Relaxed structures from a DFT study of Cd on In's site at the antiphase boundary on (110) in InP (F-43m)

They can include metastable forms and reference structures, such as a clean host or a free molecule. Learned potentials proposed many of the starting structures, and made any amorphous part.

A guest at one site (CdIn95P96, charge -1), relaxed in r2SCAN:
192
Lattice="0 11.8138 0 -12.5304 0 0 0 0 33.4291" pbc="T T T"
P -8.352 4.753 1.001
P -4.178 4.753 1
P 0 4.755 1.004
P -8.358 10.667 1.006
P -4.173 10.667 1.006
P 0 10.665 0.985
In -10.443 3.277 1.097
In -6.265 3.276 1.089
In -2.087 3.277 1.097
In -10.446 9.187 1.089
In -6.265 9.198 1.086
In -2.084 9.187 1.089
In -8.362 0.335 3.095
In -4.168 0.335 3.095
In 0 0.308 3.091
In -8.349 6.243 3.079
In -4.181 6.243 3.079
In 0 6.236 3.091
P -10.449 1.808 3.188
P -6.265 1.803 3.18
P -2.081 1.809 3.188
P -10.438 7.707 3.174
P -6.265 7.723 3.175
P -2.092 7.707 3.174
P -8.348 4.775 5.149
P -4.182 4.775 5.149
P 0 10.666 5.145
P 0 4.759 5.158
P -8.361 10.674 5.163
P -4.169 10.674 5.163
In -10.431 3.299 5.305
In -6.265 3.305 5.28
In -2.099 3.298 5.306
In -10.465 9.217 5.272
In -6.265 9.223 5.278
In -2.066 9.217 5.272
In -8.373 0.211 7.338
In -4.157 0.211 7.338
Cd 0.001 0.247 7.271
In -8.352 6.099 7.334
In -4.178 6.099 7.334
In 0 6.098 7.334
P -10.439 1.734 7.366
P -6.265 1.719 7.355
P -2.091 1.734 7.366
P -10.438 7.629 7.357
P -6.265 7.638 7.357
P -2.093 7.629 7.358
In 0.001 10.213 9.241
P -10.426 2.723 9.346
P -6.265 2.707 9.343
P -2.103 2.723 9.345
P -10.453 8.611 9.348
P -6.265 8.623 9.346
P -2.076 8.611 9.348
In -8.348 4.25 9.372
In -4.181 4.25 9.372
In 0 4.235 9.362
In -8.368 10.144 9.351
In -4.161 10.145 9.351
In -10.46 1.124 11.408
In -6.265 1.12 11.417
In -2.069 1.124 11.407
In -10.438 7.035 11.412
In -6.264 7.043 11.425
In -2.091 7.035 11.412
P 0.001 5.571 11.544
P -8.36 11.478 11.537
P -4.17 11.478 11.537
P 0.001 11.454 11.517
P -8.345 5.573 11.556
P -4.183 5.573 11.556
P -10.442 2.618 13.519
P -6.264 2.614 13.523
P -2.087 2.618 13.519
P -10.444 8.529 13.519
P -6.264 8.538 13.526
P -2.085 8.529 13.519
In -8.352 4.089 13.615
In -4.176 4.09 13.615
In 0.001 4.095 13.611
In -8.358 10.007 13.608
In -4.17 10.007 13.608
In 0.001 10.015 13.601
In -10.444 1.147 15.611
In -6.264 1.141 15.614
In -2.085 1.147 15.611
In -10.441 7.055 15.608
In -6.264 7.054 15.61
In -2.087 7.055 15.608
P -8.352 5.577 15.697
P -4.176 5.577 15.697
P 0.001 5.577 15.696
P -8.355 11.484 15.697
P -4.173 11.484 15.697
P 0.001 11.483 15.699
P -10.441 2.624 17.71
P -6.264 2.622 17.71
P -2.087 2.624 17.71
P -10.442 8.528 17.71
P -6.264 8.529 17.71
P -2.087 8.528 17.71
In -8.352 4.1 17.783
In -4.176 4.1 17.783
In 0.001 4.101 17.782
In -8.354 10.005 17.782
In -4.175 10.005 17.782
In 0.001 10.007 17.783
In -10.441 1.142 19.784
In -6.264 1.142 19.784
In -2.087 1.142 19.784
In -10.441 7.049 19.784
In -6.264 7.049 19.784
In -2.088 7.049 19.784
P -8.352 5.573 19.886
P -4.176 5.573 19.886
P 0.001 5.573 19.886
P -8.353 11.48 19.885
P -4.176 11.48 19.885
P 0.001 11.48 19.887
P -10.441 2.611 21.865
P -6.264 2.611 21.865
P -2.088 2.611 21.865
P -10.441 8.518 21.865
P -6.264 8.519 21.865
P -2.087 8.518 21.865
In -8.352 4.079 21.978
In -4.176 4.079 21.978
In 0.001 4.079 21.978
In -8.353 9.987 21.978
In -4.176 9.987 21.978
In 0.001 9.986 21.978
In -10.442 1.288 24.047
In -6.264 1.287 24.047
In -2.087 1.288 24.047
In -10.441 7.194 24.047
In -6.264 7.195 24.047
In -2.088 7.194 24.047
P -8.353 5.655 24.067
P -4.176 5.655 24.067
P 0.001 5.654 24.067
P -8.353 11.562 24.068
P -4.176 11.562 24.068
P 0.001 11.561 24.066
In -10.441 3.139 26.083
In -6.265 3.139 26.083
In -2.088 3.139 26.083
P -8.353 4.679 26.061
P -4.177 4.679 26.061
P 0.001 4.679 26.061
In -10.442 9.046 26.082
In -6.265 9.047 26.083
In -2.088 9.046 26.082
P -8.353 10.586 26.061
P -4.176 10.586 26.061
P 0.001 10.586 26.059
In 0 0.348 28.148
In -8.354 0.347 28.153
In -4.176 0.347 28.153
In -8.353 6.254 28.151
In -4.177 6.254 28.151
In 0 6.254 28.152
P -10.442 1.816 28.264
P -6.265 1.814 28.263
P -2.088 1.816 28.264
P -10.441 7.721 28.262
P -6.265 7.723 28.263
P -2.088 7.721 28.262
P -8.352 4.76 30.243
P -4.178 4.76 30.242
P 0 4.76 30.243
P -8.354 10.667 30.244
P -4.176 10.667 30.244
P 0 10.666 30.235
In -10.441 3.286 30.346
In -6.265 3.283 30.346
In -2.089 3.286 30.346
In -10.442 9.19 30.345
In -6.265 9.192 30.346
In -2.088 9.19 30.345
In -8.356 0.328 32.349
In -4.174 0.328 32.349
In 0 0.328 32.336
In -8.353 6.234 32.347
In -4.177 6.234 32.347
In 0 6.233 32.349
P -10.443 1.806 32.419
P -6.265 1.801 32.417
P -2.087 1.806 32.419
P -10.441 7.71 32.417
P -6.265 7.713 32.42
P -2.089 7.71 32.417

A guest at one site (CdIn95P96, charge -1), relaxed in r2SCAN:
192
Lattice="0 11.8138 0 -12.5304 0 0 0 0 33.4291" pbc="T T T"
P -12.524 4.761 1.009
P -8.359 4.761 1.009
P -4.176 4.758 1.007
P -8.35 10.658 0.993
P -4.176 10.677 0.997
P -0.003 10.658 0.993
In -10.442 3.263 1.102
In -6.272 3.288 1.094
In -2.081 3.287 1.094
In -10.442 9.188 1.087
In -6.259 9.196 1.077
In -2.094 9.196 1.077
In -12.502 0.344 3.067
In -8.381 0.344 3.067
In -4.177 0.348 3.082
In -8.341 6.237 3.105
In -4.176 6.25 3.089
In -0.011 6.237 3.105
P -10.442 1.809 3.175
P -6.273 1.804 3.179
P -2.08 1.804 3.179
P -10.442 7.71 3.173
P -6.261 7.729 3.168
P -2.092 7.729 3.168
P -12.525 4.769 5.148
P -8.358 4.769 5.148
P -4.176 4.763 5.15
P -12.527 10.683 5.151
P -8.357 10.683 5.151
P -4.177 10.68 5.153
Cd -10.442 3.298 5.283
In -6.287 3.333 5.263
In -2.066 3.333 5.263
In -10.442 9.21 5.266
In -6.27 9.219 5.27
In -2.083 9.219 5.27
In -12.504 0.204 7.332
In -8.38 0.204 7.332
In -4.177 0.205 7.325
P -6.273 1.728 7.346
P -2.081 1.728 7.346
In -8.348 6.089 7.298
In -4.177 6.101 7.319
In -0.005 6.089 7.298
P -10.442 1.74 7.373
P -10.442 7.626 7.353
P -6.265 7.637 7.36
P -2.089 7.637 7.36
P -6.27 2.707 9.339
P -2.083 2.707 9.339
In -12.515 4.244 9.345
In -8.369 4.244 9.345
In -4.177 4.24 9.35
P -10.442 8.612 9.341
In -8.348 10.148 9.348
In -0.006 10.148 9.348
P -10.442 2.689 9.37
P -6.257 8.614 9.351
P -2.096 8.614 9.351
In -4.177 10.159 9.357
In -10.442 1.127 11.436
In -6.27 1.128 11.416
In -2.084 1.128 11.416
In -10.442 7.032 11.417
In -6.264 7.028 11.421
In -2.09 7.028 11.421
P -8.354 5.565 11.541
P -4.177 5.56 11.542
P 0 5.565 11.541
P -8.355 11.469 11.544
P -4.177 11.48 11.546
P 0.001 11.469 11.544
P -10.442 2.619 13.538
P -6.268 2.618 13.523
P -2.086 2.618 13.523
P -10.442 8.525 13.522
P -6.264 8.524 13.524
P -2.09 8.524 13.524
In -8.355 4.096 13.614
In -4.177 4.09 13.614
In 0.001 4.096 13.614
In -8.352 10 13.613
In -4.177 10.002 13.613
In -0.002 10 13.614
In -10.442 1.143 15.624
In -6.267 1.143 15.614
In -2.088 1.143 15.614
In -10.442 7.052 15.614
In -6.264 7.051 15.616
In -2.09 7.051 15.616
P -8.354 5.576 15.699
P -4.177 5.573 15.698
P -0.001 5.576 15.699
P -8.354 11.48 15.699
P -4.177 11.482 15.698
P 0 11.48 15.699
P -10.442 2.622 17.718
P -6.266 2.62 17.712
P -2.088 2.62 17.712
P -10.442 8.528 17.712
P -6.265 8.528 17.713
P -2.089 8.528 17.713
In -8.354 4.098 17.786
In -4.177 4.097 17.786
In 0 4.098 17.786
In -8.353 10.004 17.787
In -4.177 10.005 17.786
In -0.001 10.004 17.787
In -10.442 1.14 19.791
In -6.266 1.141 19.787
In -2.088 1.141 19.787
In -10.442 7.048 19.788
In -6.265 7.048 19.788
In -2.089 7.048 19.788
P -8.353 5.573 19.887
P -4.177 5.572 19.887
P -0.001 5.573 19.887
P -8.354 11.479 19.888
P -4.177 11.48 19.887
P 0 11.479 19.888
P -10.442 2.612 21.867
P -6.265 2.611 21.866
P -2.088 2.611 21.866
P -10.442 8.518 21.866
P -6.265 8.518 21.866
P -2.089 8.518 21.866
In -8.354 4.079 21.982
In -4.177 4.079 21.982
In 0 4.079 21.982
In -8.353 9.986 21.982
In -4.177 9.987 21.981
In 0 9.986 21.982
In -10.442 1.289 24.05
In -6.266 1.289 24.05
In -2.088 1.289 24.05
P -8.353 5.656 24.068
P -4.177 5.655 24.068
P 0 5.656 24.068
In -10.442 7.196 24.05
In -6.265 7.196 24.05
In -2.089 7.196 24.05
P -8.353 11.563 24.067
P -4.177 11.564 24.068
P 0 11.563 24.067
In -10.442 3.142 26.082
In -6.266 3.141 26.086
In -2.088 3.141 26.086
P -8.353 4.681 26.061
P -4.177 4.68 26.062
P 0 4.681 26.061
In -10.442 9.048 26.085
In -6.265 9.048 26.084
In -2.089 9.048 26.084
P -8.353 10.587 26.06
P -4.177 10.588 26.061
P 0 10.587 26.06
In -8.354 0.348 28.153
In -4.177 0.349 28.154
In 0.001 0.348 28.153
In -8.353 6.257 28.154
In -4.177 6.255 28.155
In 0 6.257 28.154
P -10.442 1.817 28.258
P -6.265 1.816 28.264
P -2.088 1.816 28.263
P -10.442 7.724 28.263
P -6.264 7.724 28.262
P -2.089 7.724 28.262
P -8.354 4.764 30.242
P -4.176 4.759 30.242
P 0.001 4.763 30.242
P -8.353 10.668 30.241
P -4.176 10.67 30.244
P 0 10.668 30.242
In -10.442 3.287 30.34
In -6.267 3.287 30.346
In -2.086 3.287 30.347
In -10.442 9.193 30.347
In -6.264 9.194 30.346
In -2.088 9.194 30.346
In -12.526 0.331 32.347
In -8.357 0.332 32.347
In -4.176 0.34 32.344
In -4.176 6.232 32.349
P -10.442 1.811 32.408
P -6.268 1.81 32.419
P -2.085 1.81 32.419
In -8.354 6.232 32.354
In 0.001 6.232 32.354
P -10.442 7.71 32.416
P -6.263 7.709 32.414
P -2.09 7.709 32.414

A guest at one site (CdIn95P96, charge -1), relaxed in r2SCAN:
192
Lattice="0 11.8138 0 -12.5304 0 0 0 0 33.4291" pbc="T T T"
P -8.35 4.766 0.995
P -4.179 4.766 0.995
P 0 4.752 1.002
P -8.361 10.666 1.01
P -4.169 10.666 1.01
P 0 10.657 0.991
In -10.434 3.278 1.109
In -6.265 3.289 1.089
In -2.095 3.277 1.109
In -10.465 9.2 1.069
In -6.265 9.207 1.081
In -2.064 9.2 1.069
Cd 0.001 0.336 3.056
In -8.375 0.363 3.079
In -4.155 0.364 3.079
In 0.001 6.243 3.075
In -8.356 6.25 3.073
In -4.173 6.25 3.073
P -10.446 1.81 3.176
P -6.265 1.803 3.175
P -2.083 1.809 3.176
P -10.443 7.72 3.17
P -6.265 7.721 3.17
P -2.087 7.72 3.17
P -8.362 10.671 5.143
P -4.167 10.671 5.143
P 0.001 10.677 5.141
In -10.43 3.301 5.234
In -2.1 3.302 5.233
P -8.348 4.785 5.157
P -4.182 4.785 5.157
P 0 4.767 5.15
In -6.265 3.312 5.254
In -10.471 9.219 5.27
In -6.264 9.225 5.259
In -2.058 9.22 5.27
In -8.361 0.193 7.311
In -4.169 0.193 7.311
In 0 0.175 7.303
P -10.447 1.731 7.344
P -6.265 1.725 7.346
P -2.083 1.731 7.344
In -8.346 6.104 7.33
In -4.182 6.105 7.33
In 0.001 6.098 7.319
P -10.436 7.629 7.36
P -6.264 7.646 7.357
P -2.092 7.63 7.36
P -10.44 2.703 9.339
P -6.264 2.698 9.341
P -2.088 2.703 9.339
P -10.444 8.615 9.348
P -6.265 8.623 9.349
P -2.086 8.615 9.348
In -8.351 4.24 9.353
In -4.178 4.24 9.353
In 0.001 4.242 9.35
In -8.357 10.158 9.352
In -4.173 10.158 9.352
In 0 10.165 9.358
In -10.443 1.129 11.42
In -6.265 1.124 11.421
In -2.086 1.129 11.42
In -10.442 7.035 11.421
In -6.265 7.035 11.42
In -2.088 7.035 11.421
P -8.353 5.566 11.541
P -4.177 5.566 11.542
P 0 5.566 11.541
P -8.355 11.475 11.545
P -4.174 11.475 11.545
P 0.001 11.475 11.553
P -10.441 2.622 13.524
P -6.265 2.62 13.522
P -2.088 2.622 13.524
P -10.442 8.526 13.526
P -6.265 8.527 13.524
P -2.088 8.526 13.526
In -8.353 4.097 13.615
In -4.177 4.097 13.615
In 0 4.098 13.615
In -8.354 10.002 13.616
In -4.175 10.002 13.616
In 0.001 10.003 13.622
In -10.442 1.147 15.617
In -6.265 1.146 15.616
In -2.088 1.147 15.617
In -10.441 7.052 15.618
In -6.265 7.053 15.617
In -2.088 7.052 15.619
P -8.353 5.576 15.699
P -4.177 5.576 15.699
P 0 5.576 15.699
P -8.353 11.483 15.698
P -4.176 11.483 15.698
P 0.001 11.484 15.703
P -10.441 2.623 17.713
P -6.265 2.622 17.712
P -2.088 2.623 17.713
P -10.442 8.53 17.713
P -6.265 8.53 17.713
P -2.088 8.53 17.713
In -8.353 4.099 17.788
In -4.177 4.099 17.788
In 0 4.099 17.788
In -8.353 10.007 17.788
In -4.176 10.007 17.788
In 0 10.007 17.79
In -10.441 1.143 19.79
In -6.265 1.142 19.79
In -2.088 1.143 19.79
In -10.441 7.049 19.79
In -6.265 7.05 19.79
In -2.088 7.049 19.79
P -8.353 5.573 19.887
P -4.177 5.573 19.887
P 0 5.573 19.888
P -8.353 11.48 19.888
P -4.176 11.481 19.888
P 0 11.481 19.888
P -10.441 2.612 21.867
P -6.265 2.611 21.868
P -2.088 2.612 21.867
P -10.441 8.519 21.867
P -6.265 8.519 21.867
P -2.088 8.519 21.867
In -8.353 4.08 21.984
In -4.177 4.08 21.984
In 0 4.08 21.984
In -8.353 9.987 21.984
In -4.176 9.987 21.984
In 0 9.986 21.982
In -10.442 1.29 24.053
In -6.265 1.289 24.053
In -2.088 1.29 24.053
P -8.353 5.656 24.068
P -4.177 5.656 24.068
P 0 5.656 24.068
In -10.442 7.196 24.052
In -6.265 7.197 24.053
In -2.088 7.196 24.052
P -8.354 11.563 24.069
P -4.176 11.563 24.069
P 0.001 11.563 24.064
In -10.441 3.142 26.089
In -6.265 3.14 26.089
In -2.088 3.141 26.089
P -8.353 4.68 26.061
P -4.177 4.68 26.061
P 0 4.68 26.061
In -10.443 9.047 26.088
In -6.265 9.048 26.089
In -2.087 9.047 26.088
P -8.354 10.586 26.062
P -4.176 10.586 26.062
P 0 10.588 26.056
In 0.001 0.347 28.15
In -8.356 0.346 28.158
In -4.173 0.346 28.158
In -8.353 6.253 28.157
In -4.177 6.253 28.157
In 0.001 6.253 28.158
P -10.442 1.816 28.264
P -6.265 1.81 28.263
P -2.087 1.816 28.265
P -10.441 7.72 28.263
P -6.265 7.723 28.266
P -2.089 7.72 28.263
P -8.351 4.753 30.24
P -4.178 4.754 30.24
P 0.001 4.756 30.244
P -8.356 10.669 30.247
P -4.173 10.669 30.247
P 0.001 10.668 30.23
In -6.265 3.279 30.348
In -10.445 9.191 30.348
In -6.265 9.2 30.346
In -2.084 9.191 30.347
In -10.443 3.28 30.355
In -2.087 3.28 30.355
In -8.347 6.237 32.339
In -4.182 6.237 32.339
In 0 6.233 32.35
In -8.36 0.332 32.356
In -4.169 0.332 32.356
In 0 0.305 32.358
P -10.448 1.805 32.426
P -6.265 1.803 32.422
P -2.081 1.805 32.426
P -10.436 7.701 32.41
P -6.265 7.72 32.415
P -2.094 7.702 32.41

A guest at one site (CdIn95P96, charge -1), relaxed in r2SCAN:
192
Lattice="0 11.8138 0 -12.5304 0 0 0 0 33.4291" pbc="T T T"
P -12.524 4.761 0.998
P -8.359 4.761 0.998
P -4.176 4.754 0.998
P -12.528 10.673 1
P -8.354 10.673 1
P -4.176 10.673 1
Cd -10.441 3.278 1.094
In -6.288 3.315 1.073
In -2.064 3.315 1.073
In -10.441 9.194 1.075
In -6.268 9.201 1.076
In -2.084 9.201 1.076
In -8.344 6.236 3.043
In -0.008 6.236 3.043
In -12.507 0.342 3.084
In -8.376 0.342 3.084
In -4.176 0.35 3.07
In -4.176 6.247 3.062
P -10.442 1.799 3.188
P -6.272 1.808 3.163
P -2.08 1.808 3.163
P -10.442 7.708 3.169
P -6.261 7.723 3.175
P -2.092 7.723 3.175
P -12.525 4.774 5.141
P -8.358 4.774 5.141
P -4.176 4.769 5.143
In -10.441 3.286 5.242
In -6.272 3.307 5.247
In -2.081 3.307 5.247
P -8.346 10.664 5.156
P -4.176 10.684 5.151
P -0.006 10.664 5.156
In -10.441 9.206 5.252
In -6.258 9.21 5.263
In -2.094 9.21 5.264
In -12.525 0.193 7.32
In -8.358 0.193 7.32
In -4.176 0.197 7.323
P -6.267 1.73 7.349
P -2.086 1.73 7.349
In -12.529 6.092 7.315
In -8.354 6.092 7.315
In -4.176 6.09 7.32
P -10.442 1.736 7.36
P -10.442 7.632 7.352
P -6.263 7.629 7.355
P -2.09 7.629 7.355
P -6.267 2.703 9.343
P -2.086 2.703 9.343
P -10.442 8.611 9.343
P -6.264 8.611 9.344
P -2.088 8.611 9.344
P -10.441 2.702 9.356
In -12.528 4.245 9.355
In -8.355 4.245 9.355
In -4.176 4.24 9.355
In -8.353 10.153 9.353
In -4.176 10.152 9.354
In 0.001 10.153 9.353
In -10.442 1.124 11.429
In -6.266 1.125 11.423
In -2.087 1.125 11.422
In -10.442 7.034 11.423
In -6.264 7.033 11.424
In -2.088 7.033 11.424
P -8.353 5.567 11.545
P -4.176 5.565 11.543
P 0 5.567 11.545
P -8.353 11.47 11.546
P -4.176 11.472 11.544
P 0.001 11.47 11.546
P -10.442 2.619 13.528
P -6.265 2.619 13.524
P -2.088 2.619 13.524
P -10.442 8.525 13.525
P -6.264 8.525 13.525
P -2.089 8.525 13.525
In -8.353 4.095 13.618
In -4.176 4.094 13.617
In 0 4.095 13.618
In -8.353 10.001 13.62
In -4.176 10.002 13.618
In 0 10.001 13.62
In -10.442 1.144 15.621
In -6.265 1.145 15.62
In -2.088 1.145 15.62
In -10.442 7.051 15.62
In -6.264 7.051 15.62
In -2.088 7.051 15.62
P -8.353 5.575 15.7
P -4.176 5.574 15.699
P 0 5.575 15.7
P -8.353 11.482 15.7
P -4.176 11.482 15.699
P 0 11.482 15.7
P -10.442 2.622 17.713
P -6.265 2.621 17.713
P -2.088 2.621 17.713
P -10.442 8.528 17.713
P -6.264 8.528 17.713
P -2.088 8.528 17.713
In -8.353 4.098 17.791
In -4.176 4.097 17.791
In 0 4.098 17.791
In -8.353 10.005 17.791
In -4.176 10.005 17.791
In 0 10.005 17.791
In -10.442 1.141 19.791
In -6.265 1.142 19.793
In -2.088 1.142 19.793
In -10.442 7.048 19.792
In -6.264 7.048 19.792
In -2.088 7.048 19.792
P -8.353 5.572 19.888
P -4.176 5.572 19.888
P 0 5.572 19.888
P -8.353 11.479 19.888
P -4.176 11.48 19.888
P 0 11.479 19.888
P -10.441 2.612 21.865
P -6.265 2.612 21.869
P -2.088 2.612 21.869
P -10.441 8.518 21.868
P -6.264 8.518 21.867
P -2.088 8.518 21.868
In -8.353 4.08 21.987
In -4.176 4.079 21.988
In 0.001 4.08 21.987
In -8.353 9.986 21.987
In -4.176 9.987 21.987
In 0 9.986 21.987
In -10.442 1.29 24.052
In -6.266 1.29 24.057
In -2.087 1.29 24.057
P -8.353 5.659 24.068
P -4.176 5.656 24.07
P 0 5.659 24.068
In -10.442 7.199 24.056
In -6.264 7.198 24.056
In -2.089 7.198 24.056
P -8.353 11.562 24.068
P -4.176 11.564 24.069
P 0.001 11.562 24.068
In -10.441 3.144 26.083
In -6.268 3.142 26.091
In -2.085 3.142 26.091
P -8.354 4.682 26.061
P -4.176 4.677 26.061
P 0.001 4.682 26.061
In -10.441 9.049 26.092
In -6.264 9.05 26.091
In -2.088 9.049 26.091
P -8.353 10.588 26.062
P -4.176 10.59 26.063
P 0 10.588 26.062
In -12.525 0.351 28.158
In -8.358 0.351 28.158
In -4.176 0.358 28.155
In -12.529 6.25 28.167
In -8.354 6.25 28.167
In -4.176 6.249 28.16
P -10.441 1.823 28.255
P -6.268 1.82 28.267
P -2.085 1.82 28.267
P -10.441 7.719 28.264
P -6.263 7.717 28.262
P -2.09 7.717 28.262
P -8.349 10.659 30.235
P -4.176 10.678 30.24
P -0.003 10.659 30.235
P -12.523 4.761 30.253
P -8.36 4.761 30.253
P -4.176 4.759 30.25
In -10.441 9.191 30.348
In -6.259 9.198 30.338
In -2.093 9.199 30.338
In -10.441 3.263 30.367
In -6.272 3.29 30.356
In -2.081 3.29 30.356
In -12.503 0.34 32.331
In -8.38 0.34 32.331
In -4.176 0.346 32.344
P -10.441 1.802 32.422
P -6.273 1.803 32.422
P -2.079 1.803 32.422
In -8.343 6.233 32.369
In -4.176 6.245 32.351
In -0.009 6.233 32.369
P -10.441 7.709 32.416
P -6.261 7.725 32.41
P -2.092 7.725 32.41
